Relaxed structures: P63/mmc Ti(10-10) on Fm-3m HfN(100)

3 cells of Ti(10-10) on 4 of HfN(100), with [0001] along [001]; the film is strained by +2.7% and −2.7% in the plane and −0.5% along its normal. The learned potential PET-MAD placed the film on the substrate, for up to three pairs of terminations. DFT then relaxed up to 6 Å on each side of the interface, with the rest of the substrate held and the rest of the film rigid, and the same atoms of each slab alone.

The interface (Hf24N24Ti30), relaxed in r2SCAN+rVV10:
78
Lattice="3.192 3.192 0 -6.3839 6.3839 0 0 0 38.4" pbc="T T F"
N -3.185 3.192 7.179
N 0.007 3.192 7.179
N -6.377 6.384 7.179
N -3.185 6.384 7.179
Hf -1.591 1.596 7.38
Hf -4.783 4.788 7.38
Hf -1.591 4.788 7.38
Hf -4.783 7.98 7.38
N -1.592 1.595 9.518
Hf -3.19 3.191 9.54
Hf 0.002 3.191 9.54
N -4.784 4.787 9.518
N -1.592 4.787 9.518
Hf -6.382 6.383 9.54
Hf -3.19 6.383 9.54
N -4.784 7.979 9.518
N 0 0 11.791
Hf -1.596 1.596 11.791
Hf 1.596 1.596 11.791
N -3.192 3.192 11.791
N 0 3.192 11.791
Hf -4.788 4.788 11.791
Hf -1.596 4.788 11.791
N -3.192 6.384 11.791
N 1.59 1.596 14.02
Hf -0.008 3.195 14.035
N -1.6 4.787 14.029
N 1.595 4.784 14.021
Hf -3.189 6.378 14.043
Hf -0.011 6.39 14.04
N -1.597 7.977 14.033
Hf -3.187 9.566 14.035
N -0.006 3.188 16.322
N 3.19 3.189 16.334
Hf -1.607 4.788 16.315
Hf 1.581 4.794 16.295
Hf -4.782 7.969 16.292
Hf -1.594 7.971 16.323
N -3.192 6.376 16.394
N -0.011 6.384 16.392
N -1.591 4.764 18.54
N 1.577 4.79 18.462
N -4.787 7.976 18.476
N -1.608 7.986 18.524
Hf 0.016 3.165 18.576
Hf 3.163 3.213 18.606
Hf -3.2 6.389 18.744
Hf -0.007 6.374 18.764
Ti -1.494 1.514 20.634
Ti 1.453 1.733 20.724
Ti -5.076 5.102 20.669
Ti -1.26 4.38 20.781
Ti -3.053 6.272 21.725
Ti -0.204 6.45 21.768
Ti -0.091 0.128 22.837
Ti -1.753 2.37 23.388
Ti 0.498 3.194 23.444
Ti -4.493 4.667 23.425
Ti -1.663 5.067 23.828
Ti -3.967 7.265 24.033
Ti -1.115 1.25 25.669
Ti -3.243 3.378 25.669
Ti -5.371 5.506 25.669
Ti 1.545 1.787 26.442
Ti -0.583 3.915 26.442
Ti -2.711 6.043 26.442
Ti -0.051 0.182 28.184
Ti -2.179 2.31 28.184
Ti -4.307 4.438 28.184
Ti 0.479 2.845 28.925
Ti -1.649 4.973 28.925
Ti -3.777 7.101 28.925
Ti -1.114 1.242 30.574
Ti -3.242 3.37 30.574
Ti -5.37 5.498 30.574
Ti 1.543 1.776 31.328
Ti -0.585 3.904 31.328
Ti -2.713 6.032 31.328

The strained slab of P63/mmc Ti(10-10) alone (Ti30), relaxed in r2SCAN+rVV10:
30
Lattice="3.192 3.192 0 -6.3839 6.3839 0 0 0 24" pbc="T T F"
Ti -1.142 1.186 6.619
Ti -3.268 3.314 6.62
Ti -5.396 5.44 6.62
Ti 1.515 1.723 7.409
Ti -0.613 3.851 7.408
Ti -2.741 5.978 7.408
Ti -0.066 0.112 9.092
Ti -2.194 2.24 9.092
Ti -4.322 4.368 9.092
Ti 0.462 2.777 9.863
Ti -1.666 4.905 9.862
Ti -3.794 7.033 9.863
Ti -1.132 1.179 11.611
Ti -3.26 3.307 11.611
Ti -5.388 5.435 11.611
Ti 1.527 1.716 12.383
Ti -0.6 3.844 12.383
Ti -2.728 5.972 12.383
Ti -0.068 0.111 14.125
Ti -2.196 2.239 14.125
Ti -4.324 4.367 14.125
Ti 0.461 2.774 14.867
Ti -1.667 4.902 14.867
Ti -3.795 7.03 14.867
Ti -1.131 1.171 16.515
Ti -3.259 3.299 16.515
Ti -5.387 5.427 16.515
Ti 1.525 1.706 17.269
Ti -0.603 3.834 17.269
Ti -2.731 5.962 17.269
